Relaxed crystal structures

Y2IrGa3 (Cm), relaxed in r2SCAN:
{"group": "Cm", "cell": {"a": 10.404, "b": 4.275, "c": 7.104, "beta": 131.51}, "sites": [["Y", "2a", 0, 0, 0], ["Y", "2a", 0.0975, 0, 0.6061], ["Ir", "2a", 0.3885, 0, 0.6092], ["Ga", "2a", 0.3805, 0, 0.2163], ["Ga", "2a", 0.7039, 0, 0.0017], ["Ga", "2a", 0.7186, 0, 0.4175]]}

Y2IrGa3 (P63/mmc), relaxed in r2SCAN:
{"group": "P6_3/mmc", "cell": {"a": 8.79, "c": 7.1}, "sites": [["Y", "2b", 0, 0, 0.25], ["Y", "6h", 0.5253, 0.0506, 0.25], ["Ir", "4f", "1/3", "2/3", 0.0344], ["Ga", "12k", 0.1696, 0.3392, 1.0496]]}

Y2TiNi3 (R-3m), relaxed in r2SCAN:
{"group": "R-3m", "cell": {"a": 5.399, "c": 11.876}, "sites": [["Y", "6c", 0, 0, 0.3717], ["Ni", "9d", 0.5, 0, 0.5], ["Ti", "3a", 0, 0, 0]]}
